Relaxed structures: amorphous SiO2/HfO2 with an oxide layer of 50% Sc and 50% Yb

Each slab has the added oxide between SiO2 below and HfO2 above. Learned potentials melted, quenched and relaxed it. DFT then relaxed only its middle, for up to 12 steps.

A slab (Hf24O108Sc4Si24Yb4), relaxed in r2SCAN:
164
Lattice="10.5 0 0 0 10.5 0 0 0 29" pbc="T T F"
O 8.038 7.598 5.326
O 9.515 9.741 5.349
O 1.297 8.131 5.412
O 1.614 5.299 5.529
O 1.598 0.231 5.576
O 8.597 4.931 5.712
O 2.584 2.646 5.826
O 6.602 9.758 5.805
Si 0.568 9.525 5.909
Si 8.099 9.102 5.956
O 4.185 0.449 6.287
O 0.085 3.268 6.324
Si 1.607 3.85 6.334
Si 8.619 6.443 6.29
Si 1.216 6.733 6.253
Si 2.69 1.112 6.409
O 10.165 6.702 6.692
Si 9.147 3.828 6.787
Si 5.559 10.349 6.945
O 7.977 2.748 6.953
O 0.426 9.484 7.536
O 2.138 6.81 7.588
O 8.351 9.051 7.568
O 6.371 1.012 7.692
O 7.773 6.522 7.663
O 2.039 4.202 7.852
O 2.243 1.185 7.978
Si 7.746 1.691 8.149
O 9.152 0.88 8.153
O 5.19 9.317 8.177
O 9.245 4.48 8.296
Si 9.56 9.828 8.323
Si 2.451 5.575 8.6
Si 8.066 5.465 8.843
O 4.051 5.562 8.846
O 6.657 4.666 8.923
Si 2.094 1.367 9.633
Si 5.486 5.644 9.624
O 5.987 7.209 9.582
Si 5.776 8.81 9.587
O 7.425 1.987 9.716
O 9.68 9.274 9.825
O 1.473 5.821 9.851
O 7.041 9.772 9.959
O 8.698 6.032 10.191
O 0.873 0.533 10.304
O 3.55 0.946 10.259
O 1.785 2.857 10.269
Si 7.306 0.703 10.726
O 4.721 9.139 10.799
Si 10.138 10.243 11.06
O 5.557 5.262 11.216
Si 4.437 0.171 11.359
O 8.762 0.618 11.426
Si 1.548 6.232 11.415
O 10.139 4.005 11.453
Si 9.35 5.433 11.546
O 5.932 0.888 11.629
O 2.431 7.492 11.65
Si 1.198 3.478 11.662
O 0.012 6.49 12.036
O 2.074 4.818 12.085
O 0.038 9.513 12.39
O 8.067 5.442 12.509
Si 6.438 5.555 12.591
O 3.805 10.386 12.789
O 1.347 2.493 12.932
O 5.892 7.002 13.144
Yb 3.724 8.086 13.121
O 6.129 4.326 13.616
O 3.827 2.374 14.004
Yb 10.254 8.28 14.01
Si 2.217 2.513 14.344
Sc 4.149 4.467 14.284
Sc 5.125 0.594 14.44
O 3.593 6.37 14.441
O 1.837 8.429 14.645
O 8.255 7.27 14.717
O 6.939 9.843 14.658
O 4.492 9.174 14.834
O 2.222 4.03 15.01
Yb 6.246 7.859 15.096
O 1.628 1.281 15.251
O 0.024 6.38 15.258
Sc 7.069 3.627 15.507
O 6.369 1.724 15.744
O 9.015 1.989 15.697
O 9.68 9.447 15.737
Yb 2.039 6.28 15.888
Si 9.01 6.368 15.856
Hf 2.698 9.798 15.858
Hf 8.051 0.31 15.988
O 5.242 4.648 15.968
O 8.362 4.938 16.065
O 4.108 0.746 16.238
Sc 0.213 1.636 16.768
O 3.458 8.382 17.02
O 8.822 7.24 17.27
O 1.37 10.255 17.449
O 0.963 3.273 17.529
O 1.016 7.345 17.547
O 6.01 7.099 17.58
O 6.618 10.395 17.639
O 9.242 0.255 17.749
Hf 5.283 1.683 17.667
O 6.597 3.432 17.682
Hf 10.134 8.832 17.733
Hf 5.075 5.024 17.893
O 3.189 5.723 17.992
O 4.007 3.222 18.333
Hf 4.95 8.912 18.289
O 4.137 0.295 18.706
Hf 2.079 3.541 19.043
Hf 7.626 7.012 19.105
Hf 2.1 7.027 19.178
Hf 7.885 0.235 19.325
Hf 7.778 3.583 19.341
O 8.66 5.325 19.252
O 8.749 8.757 19.253
Hf 2.295 10.352 19.308
O 8.874 1.979 19.478
O 6.306 1.676 19.616
O 6.117 5.261 19.644
O 3.491 8.501 19.576
O 1.478 1.682 19.655
O 1.232 5.256 19.74
O 0.921 8.801 19.659
O 6.271 8.656 19.758
O 2.194 3.487 21.348
O 2.196 6.987 21.345
O 2.196 10.487 21.346
O 7.446 3.486 21.352
O 7.448 6.985 21.35
O 7.447 10.486 21.35
O 4.916 3.484 21.542
O 10.166 3.487 21.543
O 4.92 6.985 21.541
O 10.167 6.987 21.542
O 4.918 10.487 21.542
O 10.168 10.486 21.538
Hf 0.782 1.738 21.829
Hf 6.034 1.737 21.835
Hf 0.782 5.238 21.829
Hf 6.033 5.234 21.833
Hf 0.783 8.736 21.827
Hf 6.034 8.736 21.832
Hf 3.445 3.484 22.933
Hf 8.696 3.486 22.936
Hf 3.447 6.985 22.929
Hf 8.697 6.986 22.935
Hf 3.446 10.485 22.932
Hf 8.699 10.485 22.933
O 2.151 1.738 23.304
O 7.403 1.738 23.309
O 2.15 5.241 23.303
O 7.401 5.237 23.308
O 2.152 8.739 23.302
O 7.402 8.739 23.307
O 4.593 1.735 23.359
O 9.844 1.734 23.356
O 4.591 5.234 23.355
O 9.844 5.237 23.357
O 4.593 8.735 23.355
O 9.845 8.736 23.355

A slab (Hf24O108Sc4Si24Yb4), relaxed in r2SCAN:
164
Lattice="10.5 0 0 0 10.5 0 0 0 29" pbc="T T F"
O 6.117 7.909 5.333
O 3.55 8.438 5.272
O 8.722 7.001 5.504
O 0.806 8.001 5.466
O 2.307 5.9 5.713
O 5.354 0.035 5.931
Si 2.321 7.546 5.894
O 6.654 5.325 5.974
Si 4.986 8.916 5.958
Si 7.18 6.887 6.064
O 6.625 2.439 6.336
Si 10.06 7.42 6.37
O 7.717 10.283 6.8
Si 6.469 0.862 6.856
O 0.992 3.598 6.907
Si 6.401 3.985 6.917
Si 1.484 5.181 6.961
O 0.138 6.085 7.131
O 9.618 8.591 7.422
O 4.889 4.062 7.486
O 7.299 7.582 7.55
O 2.421 7.739 7.509
O 4.834 8.659 7.565
Si 8.091 9.01 7.787
O 7.447 4.266 8.116
Si 1.266 2.675 8.242
O 2.571 5.163 8.187
O 0.709 1.144 8.354
O 2.889 2.609 8.433
Si 3.432 8.661 8.359
O 2.777 10.134 8.352
O 6.251 1.048 8.481
Si 3.678 4.028 8.553
Si 1.556 0.126 9.329
O 7.956 9.63 9.254
O 0.324 3.276 9.501
Si 7.716 5.092 9.474
O 8.545 6.445 9.504
Si 7.377 0.606 9.633
O 8.632 1.635 9.836
O 3.837 8.054 9.767
O 0.67 9.342 9.879
O 4.153 4.305 10.072
Si 9.527 2.876 10.421
O 6.418 5.525 10.433
O 8.507 4.122 10.505
O 2.127 0.847 10.643
O 6.617 0.375 11.014
Si 5.016 5.124 11.174
Sc 8.318 6.882 11.413
Si 3.787 7.978 11.365
Si 0.672 8.648 11.355
O 4.316 6.489 11.696
O 10.204 7.407 11.656
O 2.249 8.363 11.719
O 7.462 8.578 11.845
O 9.89 2.707 12.007
O 4.754 9.176 12
Si 6.343 9.727 12.107
O 4.944 1.546 12.357
Yb 3.029 0.874 12.469
O 5.298 4.212 12.47
O 0.104 9.746 12.472
Si 4.971 2.843 13.288
Si 9.868 3.36 13.493
O 1.155 1.457 13.64
O 7.552 6.711 13.558
O 6.793 10.105 13.63
O 8.563 4.383 13.673
O 3.426 2.808 13.829
Si 0.706 10.424 13.822
O 0.637 4.275 13.931
O 2.236 9.818 14.001
O 2.72 7.161 14.077
Yb 8.438 8.657 14.099
O 5.955 2.648 14.546
Si 8.355 5.762 14.575
O 9.45 2.358 14.734
Si 2.97 8.553 14.828
O 9.628 6.721 14.91
O 10.108 10.046 14.949
Sc 1.854 3.041 14.976
Yb 1.193 6.338 15.242
O 4.403 9.119 15.163
Sc 7.592 3.054 15.451
Yb 6.043 10.273 15.601
O 7.711 5.089 15.946
O 7.479 8.743 15.994
O 1.99 8.322 16.122
O 7.646 1.211 16.203
O 2.094 4.681 16.176
Sc 9.827 1.022 16.369
O 1.234 1.866 16.528
O 9.081 2.779 17.692
O 6.462 3.242 17.759
O 0.985 6.646 17.774
O 6.243 6.76 17.835
O 6.221 10.239 17.849
O 8.743 6.74 17.937
O 0.969 10.122 17.935
O 3.497 10.182 17.894
O 8.853 10.297 17.927
O 3.335 3.118 18.018
O 3.506 6.705 17.963
Hf 7.463 8.445 18.043
Hf 2.348 5.042 18.111
Hf 7.365 5.137 18.072
Hf 2.161 8.41 18.142
Hf 2.248 1.268 18.179
Hf 7.411 1.433 18.252
O 0.698 4.683 19.262
Hf 10.114 6.618 19.339
Hf 4.82 3.217 19.412
Hf 4.874 6.755 19.426
Hf 4.825 10.177 19.43
O 0.705 1.559 19.468
Hf 9.951 3.122 19.461
O 5.93 4.958 19.546
Hf 10.121 10.093 19.463
O 5.897 1.49 19.622
O 0.72 8.326 19.636
O 5.996 8.478 19.589
O 8.656 4.863 19.757
O 8.711 8.48 19.815
O 3.425 1.371 19.911
O 8.645 1.443 19.922
O 3.454 4.932 19.889
O 3.451 8.458 19.86
O 4.576 3.18 21.526
O 9.825 3.178 21.525
O 4.577 6.669 21.525
O 9.825 6.674 21.524
O 4.579 10.17 21.52
O 9.831 10.172 21.524
O 2.046 3.173 21.716
O 7.296 3.175 21.719
O 2.047 6.672 21.716
O 7.297 6.672 21.721
O 2.051 10.173 21.723
O 7.302 10.171 21.713
Hf 3.163 1.424 22.006
Hf 8.414 1.424 22.001
Hf 3.166 4.924 22.007
Hf 8.415 4.923 22.007
Hf 3.166 8.421 22.003
Hf 8.418 8.422 22.007
Hf 0.577 3.173 23.11
Hf 5.828 3.173 23.112
Hf 0.579 6.672 23.11
Hf 5.828 6.671 23.113
Hf 0.578 10.172 23.112
Hf 5.831 10.17 23.105
O 1.722 1.424 23.534
O 4.531 1.425 23.476
O 6.973 1.42 23.526
O 9.779 1.427 23.478
O 1.726 4.92 23.533
O 4.532 4.93 23.486
O 6.976 4.919 23.537
O 9.783 4.93 23.483
O 1.728 8.42 23.533
O 4.535 8.423 23.475
O 6.978 8.424 23.533
O 9.785 8.425 23.482

A slab (Hf24O108Sc4Si24Yb4), relaxed in r2SCAN:
164
Lattice="10.5 0 0 0 10.5 0 0 0 29" pbc="T T F"
O 10.174 3.996 5.253
O 0.719 6.55 5.321
O 10.313 9.225 5.413
O 9.475 1.37 5.644
O 7.575 3.194 5.555
O 2.319 4.42 5.631
O 6.128 1.006 5.731
O 4.923 3.544 5.905
Si 0.816 5 5.885
Si 9.132 2.937 5.961
Si 0.765 8.012 6.024
O 2.261 8.677 6.084
Si 6.217 2.586 6.232
O 4.152 6.164 6.173
Si 10.264 0.127 6.298
O 5.412 8.695 6.307
Si 3.755 4.588 6.404
O 3.888 0.28 6.484
O 1.303 0.606 6.514
Si 5.433 10.312 6.625
Si 2.505 10.096 6.886
Si 4.936 7.294 7.05
O 0.504 5.069 7.483
O 6.242 6.45 7.497
O 9.269 3.171 7.565
O 0.287 7.834 7.569
O 9.679 10.195 7.761
O 6.409 2.52 7.857
O 8.171 8.088 7.918
O 3.454 4.271 7.968
O 6.099 10.469 8.108
Si 9.619 8.668 8.318
Si 9.75 4.507 8.35
O 4.032 7.667 8.354
O 8.523 5.543 8.477
Si 7.463 6.754 8.49
O 2.544 9.824 8.479
Si 6.594 1.3 8.918
O 2.919 2.177 9.393
Si 3.434 3.718 9.442
Si 3.302 8.671 9.37
O 10.206 4.143 9.843
O 7.892 1.255 9.87
O 9.996 8.613 9.89
O 6.946 6.874 10.025
O 5.389 1.322 10.127
O 4.859 4.026 10.087
O 2.3 4.521 10.296
O 2.125 8.072 10.305
O 4.531 9.284 10.254
Si 0.894 4.106 10.942
Si 0.752 8.741 10.943
Sc 2.29 1.313 10.951
Si 5.164 10.498 11.095
O 1.095 10.256 11.357
Si 7.775 1.139 11.542
O 0.884 2.595 11.567
Si 7.189 6.569 11.597
O 6.588 -0.001 11.847
O 8.763 6.105 11.826
Yb 5.424 3.479 11.901
O 0.658 5.216 12.077
O 3.946 0.242 12.172
O 9.105 0.607 12.184
O 7.372 2.598 12.183
O 0.308 7.847 12.237
O 6.489 5.252 12.278
O 3.549 2.626 12.514
O 6.823 7.845 12.476
Si 10.194 6.396 12.571
Sc 0.079 1.334 13.165
Si 3.569 1.296 13.428
Yb 8.081 4.367 13.683
O 2.071 0.902 13.903
O 10.164 3.231 14.011
O 9.849 6.087 14.113
Sc 6.59 7.908 14.385
O 4.623 1.261 14.603
O 10.063 0.344 14.894
O 6.453 3.632 14.896
O 4.808 6.737 14.864
O 7.276 6.062 15
O 5.271 9.181 15.31
O 8.339 8.473 15.428
Si 10.438 3.635 15.568
O 3.847 4.012 15.73
O 7.062 0.907 15.778
Hf 5.483 5.158 15.844
O 2.204 8.576 15.809
Yb 1.439 0.013 15.853
O 8.886 4.03 15.933
Yb 9.062 6.516 15.982
O 0.916 2.455 16.194
Hf 3.929 7.92 16.232
Hf 8.665 10.28 16.241
Hf 5.144 0.412 16.295
O 0.657 4.908 16.409
Sc 7.323 2.8 16.565
O 3.16 1.025 16.838
Hf 2.754 2.953 16.834
O 10.425 9.95 17.399
O 8.846 1.763 17.518
O 6.678 4.996 17.498
O 4.182 6.261 17.467
O 5.537 2.118 17.585
O 4.455 9.319 17.677
O 7.617 9.509 17.796
O 9.271 5.934 18.169
O 2.417 3.966 18.503
Hf 0.581 4.997 18.48
Si 0.176 9.634 18.972
O 1.76 9.478 19.142
Hf 7.643 5.469 19.156
O 1.73 6.358 19.183
Hf 3.592 5.661 19.305
Hf 8.917 2.057 19.431
Hf 5.735 2.185 19.528
O 7.391 3.416 19.454
O 9.708 8.428 19.472
Hf 3.647 9.303 19.478
O 7.062 7.271 19.644
Hf 7.75 9.107 19.627
O 7.299 0.791 19.799
O 10.078 3.805 19.794
O 10.135 0.439 19.883
O 4.811 4.029 19.941
O 4.644 0.479 19.978
O 4.331 7.484 19.969
O 3.4 2.23 21.595
O 8.651 2.232 21.6
O 3.392 5.716 21.598
O 8.642 5.716 21.6
O 3.399 9.22 21.597
O 8.651 9.22 21.598
O 0.674 2.222 21.79
O 5.925 2.225 21.793
O 0.668 5.718 21.794
O 5.918 5.724 21.799
O 0.675 9.217 21.787
O 5.921 9.221 21.794
Hf 4.81 0.475 22.082
Hf 10.061 0.469 22.08
Hf 4.804 3.973 22.085
Hf 10.051 3.969 22.086
Hf 4.804 7.472 22.085
Hf 10.056 7.468 22.083
Hf 2.142 2.221 23.178
Hf 7.393 2.224 23.183
Hf 2.137 5.717 23.182
Hf 7.388 5.722 23.186
Hf 2.141 9.217 23.178
Hf 7.391 9.222 23.18
O 3.433 0.473 23.546
O 8.684 0.474 23.547
O 0.994 0.467 23.605
O 6.244 0.473 23.608
O 0.987 3.968 23.612
O 3.428 3.97 23.556
O 6.237 3.973 23.614
O 8.678 3.973 23.561
O 0.99 7.47 23.61
O 3.429 7.469 23.553
O 6.24 7.476 23.615
O 8.681 7.47 23.551

A slab (Hf24O108Sc4Si24Yb4), relaxed in r2SCAN:
164
Lattice="10.5 0 0 0 10.5 0 0 0 29" pbc="T T F"
O 3.506 0.895 5.209
O 6.03 0.002 5.336
O 8.492 1.073 5.437
O 0.724 1.404 5.359
O 3.828 8.836 5.648
Si 4.524 10.298 5.872
Si 2.151 1.126 6.092
Si 9.848 1.529 6.216
O 1.508 7.546 6.209
Si 7.138 0.727 6.282
O 4.62 3.964 6.321
O 7.426 4.479 6.265
O 1.972 4.996 6.418
O 9.909 5.659 6.499
O 9.697 3.078 6.623
Si 2.565 8.672 6.692
O 1.912 10.171 6.813
O 6.497 2.115 6.852
Si 6.124 3.7 6.924
Si 0.924 6.165 6.883
O 2.488 2.455 6.987
Si 3.104 3.962 6.988
Si 8.919 4.444 6.971
O 4.598 0.019 7.51
O 9.974 0.565 7.529
O 7.571 10.186 7.465
O 3.237 8.404 8.166
Si 8.942 10.105 8.347
O 6.092 4.233 8.467
O 3.309 4.565 8.453
O 0.801 6.593 8.452
O 8.658 4.427 8.589
O 9.435 8.549 8.582
Si 4.135 9.627 8.795
Si 7.282 4.991 9.307
O 6.895 6.604 9.33
Si 0.118 7.73 9.425
O 5.387 8.855 9.489
O 8.622 0.137 9.861
O 3.276 10.396 9.907
Si 3.349 4.035 9.984
O 1.098 8.92 9.965
Si 6.177 7.716 10.281
O 4.499 2.986 10.371
O 1.946 3.419 10.479
O 10.004 6.912 10.652
O 7.332 4.552 10.832
O 3.545 5.447 10.765
Si 1.913 10.06 10.793
O 1.085 0.978 10.88
O 7.366 8.548 11.059
Si 8.264 9.969 11.292
Yb 6.153 3.049 11.496
Si 1.38 2.409 11.603
O 5.433 7.006 11.56
O 7.343 0.69 11.969
O 10.404 3.046 11.998
Si 4.337 5.898 12.074
Yb 8.811 7.234 12.257
O 9.293 9.331 12.315
O 2.268 9.692 12.304
O 5.058 4.594 12.774
O 2.34 2.232 12.954
O 3.245 6.508 13.131
Si 10.095 4.065 13.214
O 8.708 4.909 13.171
O 0.86 5.116 13.31
O 6.121 2.274 13.532
Si 6.974 0.898 13.568
Yb 2.091 0.238 14.048
O 6.044 10.125 14.007
Si 2.065 5.88 14.085
Yb 4.285 3.207 14.366
O 8.283 1.016 14.477
O 8.494 7.14 14.463
O 9.992 3.167 14.552
Sc 7.527 5.342 14.922
O 3.486 9.216 14.945
O 4.07 1.154 15.014
O 1.406 7.002 15.033
O 0.349 0.781 15.136
O 2.993 4.903 15.061
Si 4.753 10.168 15.117
Si 9.569 1.74 15.245
O 6.003 6.795 15.185
Sc 7.267 8.381 15.595
O 5.624 4.265 15.899
Sc 10.14 7.018 15.925
Sc 4.259 6.404 15.97
O 9.058 5.293 16.224
O 9.12 8.781 16.277
O 5.729 9.63 16.305
O 8.903 2.304 16.643
O 7.046 7.585 17.634
O 3.969 7.857 17.719
O 3.859 2.748 17.818
Hf 9.425 3.93 17.769
O 0.647 5.242 17.833
O 3.925 5.314 17.781
O 0.602 7.897 17.759
O 0.692 2.749 17.863
Hf 5.561 3.991 17.913
O 0.603 10.418 18.003
O 3.937 10.376 18.035
O 7.457 4.691 18.112
O 7.556 10.208 18.13
Hf 9.416 9.245 18.159
Hf 2.251 3.89 18.311
Hf 5.712 9.142 18.292
Hf 2.271 9.154 18.282
O 5.976 2.335 19.033
O 9.137 2.45 19.322
Hf 7.448 6.398 19.296
Hf 4.023 1.334 19.373
Hf 0.501 1.386 19.402
Hf 0.461 6.535 19.381
Hf 3.999 6.598 19.438
O 9.152 7.655 19.379
Hf 7.586 1.197 19.464
O 2.253 7.736 19.685
O 5.709 7.682 19.735
O 2.284 2.473 19.763
O 5.6 5.148 19.761
O 9.335 5.202 19.779
O 2.275 5.202 19.87
O 2.263 10.453 19.887
O 5.709 10.477 19.909
O 9.349 10.483 19.911
O 0.504 1.1 21.512
O 4 1.098 21.516
O 7.503 1.099 21.518
O 0.506 6.349 21.508
O 3.991 6.349 21.509
O 7.496 6.348 21.504
O 0.505 3.822 21.711
O 4.003 3.822 21.709
O 7.507 3.823 21.706
O 0.499 9.074 21.704
O 3.998 9.073 21.71
O 7.5 9.073 21.701
Hf 2.253 4.94 21.997
Hf 5.753 4.939 21.99
Hf 9.256 4.937 21.993
Hf 2.249 10.19 21.997
Hf 5.75 10.19 22
Hf 9.251 10.19 21.996
Hf 0.505 2.351 23.1
Hf 4.004 2.353 23.1
Hf 7.505 2.356 23.1
Hf 0.499 7.604 23.093
Hf 3.996 7.601 23.094
Hf 7.498 7.603 23.089
O 2.252 1.059 23.472
O 5.753 1.06 23.473
O 9.258 1.06 23.47
O 2.256 3.502 23.527
O 5.757 3.502 23.519
O 9.254 3.503 23.527
O 2.25 6.31 23.47
O 5.746 6.309 23.459
O 9.249 6.312 23.46
O 5.751 8.75 23.522
O 2.245 8.753 23.523
O 9.246 8.752 23.521

A slab (Hf24O108Sc4Si24Yb4), relaxed in r2SCAN:
164
Lattice="10.5 0 0 0 10.5 0 0 0 29" pbc="T T F"
O 4.682 3.587 5.402
O 3.889 1.062 5.486
O 7.399 4.626 5.514
O 5.248 6.187 5.48
O 4.439 8.883 5.576
O 2.062 2.992 5.839
O 0.279 1.008 5.919
Si 5.783 4.693 5.898
Si 3.622 2.554 6.125
O 9.86 3.636 6.09
O 9.553 6.292 6.248
O 8.658 9.953 6.175
Si 5.192 7.603 6.274
Si 4.602 10.347 6.284
Si 0.587 2.57 6.411
Si 8.778 4.847 6.415
O 6.201 0.14 6.451
O 6.732 8.081 6.552
O 0.325 8.695 6.686
Si 10.162 10.208 6.716
Si 7.301 9.563 6.954
Si 10.303 7.266 7.34
O 5.727 4.439 7.49
O 4.367 7.405 7.645
O 3.867 2.398 7.745
O 4.069 10.345 7.829
O 0.714 2.523 8.027
O 8.222 4.952 7.961
O 1.017 6.368 7.956
O 10.142 0.188 8.27
Si 6.739 4.906 8.648
O 9.318 7.638 8.584
O 7.586 9.566 8.557
Si 4.22 1.172 8.771
O 5.891 1.415 9.034
Si 10.347 1.604 9.038
O 8.728 2.114 8.96
Si 4.479 6.776 9.118
O 3.216 5.792 9.325
O 5.961 6.131 9.342
Si 1.598 6.033 9.434
Si 7.243 2.1 9.649
Si 8.508 8.635 9.588
O 6.846 3.752 9.826
O 0.918 4.73 10.125
O 4.352 8.043 10.121
O 3.541 1.307 10.212
O 0.35 1.332 10.511
O 1.33 7.229 10.52
O 9.455 9.552 10.489
O 7.669 7.761 10.682
O 7.455 1.71 11.188
O 2.85 3.589 11.372
Si -0.001 10.429 11.362
O 1.421 9.697 11.542
Si 3.578 2.188 11.628
Si 1.41 4.273 11.628
Si 4.541 8.177 11.712
O 5.103 2.493 12.135
Si 7.238 7.103 12.139
Si 1.6 7.2 12.13
Sc 6.844 3.704 12.163
O 5.596 7.073 12.174
O 4.784 9.702 12.22
O 7.659 5.549 12.351
O 0.349 3.455 12.463
O 1.727 5.615 12.533
O 3.108 7.837 12.464
O 9.81 0.335 12.744
Yb 6.326 0.799 12.83
O 2.839 1.358 12.773
Sc 2.719 9.966 12.945
O 0.597 7.816 13.216
O 7.622 8.102 13.347
O 7.664 2.629 13.547
Yb 9.734 2.209 13.6
O 6.329 10.497 14.717
O 1.828 9.728 14.849
O 6.182 4.481 15.048
Hf 0.173 8.452 15.079
Hf 7.236 8.859 15.188
O 0.294 1.295 15.296
O 9.989 3.722 15.349
O 3.493 4.721 15.331
O 9.049 9.403 15.276
Yb 1.42 4.752 15.501
Yb 8.161 4.976 15.524
O 3.08 1.469 15.575
Si 1.722 0.636 15.674
O 10.437 6.539 15.704
O 7.103 6.953 15.924
Si 4.92 4.52 16.005
Hf 10.025 2.35 16.946
O 8.096 3.216 16.955
O 1.552 3.18 17.079
O 4.998 3.179 17.057
O 0.416 8.754 17.105
O 1.587 0.588 17.331
O 5.051 5.62 17.296
O 1.665 5.67 17.43
O 6.868 9.125 17.437
O 5.088 0.725 17.497
O 8.648 0.851 17.494
O 8.638 5.666 17.513
Hf 3.364 1.745 17.585
Hf 6.806 1.768 17.668
O 3.385 8.989 17.74
Hf 10.441 6.893 17.847
Hf 6.971 7.054 17.895
Sc 3.344 7.002 18.059
O 8.763 7.888 18.652
O 10.227 3.111 18.78
O 5.247 7.688 18.812
Hf 1.622 9.597 18.813
Hf 5.036 9.644 18.807
Hf 1.518 4.236 18.931
Hf 8.565 9.84 18.881
Hf 5.047 4.318 19.011
Sc 8.495 4.276 19.008
O 1.56 7.654 18.97
O 3.307 3.122 19.051
O 6.655 3.006 19.154
O 10.354 0.015 19.436
O 3.297 0.345 19.393
O 6.829 0.303 19.408
O 6.762 5.576 19.424
O 3.366 5.562 19.491
O 10.395 5.554 19.46
O 1.56 4.345 21.094
O 5.059 4.344 21.093
O 8.554 4.346 21.096
O 1.569 9.595 21.09
O 5.071 9.594 21.094
O 8.565 9.597 21.09
O 1.562 1.624 21.284
O 5.063 1.623 21.291
O 8.562 1.627 21.287
O 1.563 6.873 21.288
O 5.066 6.874 21.29
O 8.564 6.874 21.289
Hf 3.312 0.51 21.573
Hf 6.813 0.51 21.577
Hf 10.312 0.511 21.569
Hf 3.313 5.761 21.574
Hf 6.812 5.759 21.578
Hf 10.312 5.76 21.576
Hf 1.56 3.096 22.677
Hf 5.059 3.098 22.679
Hf 8.559 3.096 22.68
Hf 1.566 8.348 22.675
Hf 5.068 8.347 22.68
Hf 8.566 8.347 22.677
O 10.316 9.643 23.043
O 6.811 1.949 23.105
O 10.312 1.949 23.1
O 3.307 1.952 23.099
O 3.308 4.395 23.051
O 6.803 4.392 23.054
O 10.305 4.392 23.05
O 3.315 7.204 23.099
O 6.817 7.2 23.105
O 10.317 7.201 23.104
O 3.317 9.646 23.051
O 6.819 9.643 23.053

A slab (Hf24O108Sc4Si24Yb4), relaxed in r2SCAN:
164
Lattice="10.5 0 0 0 10.5 0 0 0 29" pbc="T T F"
O 6.337 0.711 5.325
O 6.951 3.549 5.255
O 4.456 2.57 5.626
O 8.089 6.135 5.581
O 9.718 8.455 5.638
Si 6.037 2.273 5.767
O 7.079 8.586 5.807
O 1.895 8.942 5.789
O 0.237 0.528 5.932
Si 7.242 4.876 6.228
Si 8.378 7.651 6.173
Si 0.393 9.435 6.231
Si 6.135 9.835 6.247
O 2.039 2.406 6.262
O 3.613 6.975 6.317
O 4.548 9.423 6.297
O 5.799 5.492 6.621
Si 3.227 8.515 6.644
Si 0.662 1.818 6.838
O 9.952 2.892 6.753
Si 3.451 2.865 6.881
O 3.433 4.455 7.164
Si 4.321 5.8 7.187
O 6.229 2.314 7.364
O 8.01 4.345 7.572
O 6.647 10.227 7.744
O 8.595 7.397 7.76
O 0.296 9.447 7.844
Si 8.977 3.139 8.036
O 2.76 8.645 8.218
O 3.767 2.085 8.299
Si 6.831 1.205 8.365
O 0.946 1.65 8.449
O 8.358 1.677 8.467
O 4.397 6.359 8.684
Si 1.286 8.733 8.906
O 0.512 7.299 9.082
Si 2.419 1.96 9.232
Si 9.345 7.372 9.185
O 9.85 3.722 9.254
O 6.179 1.326 9.841
O 2.052 3.453 9.753
O 8.619 8.641 9.937
Si 5.17 6.119 10.08
O 8.89 6.121 10.139
O 6.316 7.241 10.22
Si 0.531 3.511 10.33
O 5.261 4.482 10.342
O 1.306 9.475 10.332
O 2.858 0.985 10.405
Si 7.306 8.39 10.877
O 0.554 4.98 11.104
O 6.44 9.699 11.205
Si 6.57 0.827 11.344
Si 2.34 10.262 11.346
O 0.252 2.364 11.379
Si 9.519 5.533 11.5
O 4.398 6.195 11.598
O 3.495 9.235 11.722
O 7.983 1.313 11.86
Si 4.596 4.511 11.883
O 8.87 4.36 12.346
O 7.867 7.828 12.277
O 5.487 1.432 12.48
O 3.198 3.956 12.483
O 10.128 6.691 12.52
O 1.875 0.46 12.761
Yb 9.388 2.372 12.93
O 5.805 4.026 12.858
Sc 4.128 7.832 12.883
O 10.134 9.37 12.877
Si 9.28 8.049 13.057
Yb 1.339 5.137 13.162
Si 5.824 2.568 13.614
O 2.629 6.719 13.704
Yb 2.679 2.124 13.957
O 0.808 3.206 14.051
O 5.317 8.131 14.29
O 7.226 2.286 14.424
Sc 0.871 10.016 14.36
O 8.951 7.797 14.595
O 4.67 2.633 14.741
O 0.685 5.568 15.316
O 1.077 8.265 15.308
O 2.555 0.552 15.439
O 10.155 0.691 15.376
O 4.191 5.62 15.707
Hf 2.421 6.717 15.698
Si 7.612 2.432 16.033
O 8.856 3.466 15.979
Sc 0.434 3.566 16.12
Hf 9.992 7.24 16.111
O 2.529 3.106 16.173
Yb 5.469 7.432 16.158
Hf 4.31 3.833 16.645
O 8.198 6.499 16.632
O 3.479 8.006 16.765
O 7.868 1.121 16.914
O 6.471 3.35 16.884
Hf 9.773 0.21 17.327
Hf 2.563 1.094 17.297
O 9.274 8.729 17.441
O 1.167 6.848 17.538
O 0.695 2.047 17.651
Sc 8.139 4.742 17.684
O 6.218 8.885 17.673
O 1.228 10.015 17.654
O 4.41 2.136 17.921
O 10.202 4.513 17.866
O 6.286 6.119 17.947
O 3.812 4.869 18.288
Hf 7.728 7.649 18.325
Hf 2.3 8.456 18.407
O 3.531 10.191 18.612
O 8.187 3.076 18.948
Hf 6.181 2.396 18.984
O 9.684 0.774 19.237
O 8.888 6.259 19.185
Hf 10.084 2.667 19.343
Hf 0.318 5.9 19.338
Hf 4.981 5.901 19.445
O 3.96 7.699 19.395
Hf 5.215 9.376 19.377
O 6.27 0.601 19.815
O 6.049 4.155 19.88
O 1.241 7.614 19.914
O 1.005 4.118 19.967
O 6.49 7.731 19.957
O 5.128 2.403 21.543
O 10.38 2.403 21.536
O 5.129 5.903 21.543
O 10.38 5.904 21.537
O 5.13 9.402 21.542
O 10.38 9.402 21.538
O 2.407 2.398 21.738
O 7.655 2.398 21.738
O 2.407 5.898 21.736
O 7.656 5.899 21.737
O 2.408 9.398 21.734
O 7.657 9.397 21.738
Hf 1.295 0.648 22.021
Hf 6.544 0.647 22.027
Hf 1.294 4.148 22.021
Hf 6.543 4.148 22.026
Hf 1.294 7.648 22.02
Hf 6.543 7.648 22.026
Hf 3.88 2.397 23.127
Hf 9.132 2.397 23.122
Hf 3.879 5.897 23.127
Hf 9.131 5.898 23.123
Hf 3.879 9.396 23.125
Hf 9.132 9.396 23.124
O 2.735 0.648 23.549
O 5.175 0.65 23.499
O 10.427 0.652 23.494
O 2.734 4.149 23.549
O 5.175 4.15 23.501
O 7.987 4.148 23.549
O 10.427 4.149 23.493
O 2.734 7.648 23.548
O 5.175 7.651 23.5
O 10.428 7.651 23.495
O 7.987 0.647 23.55
O 7.986 7.647 23.551
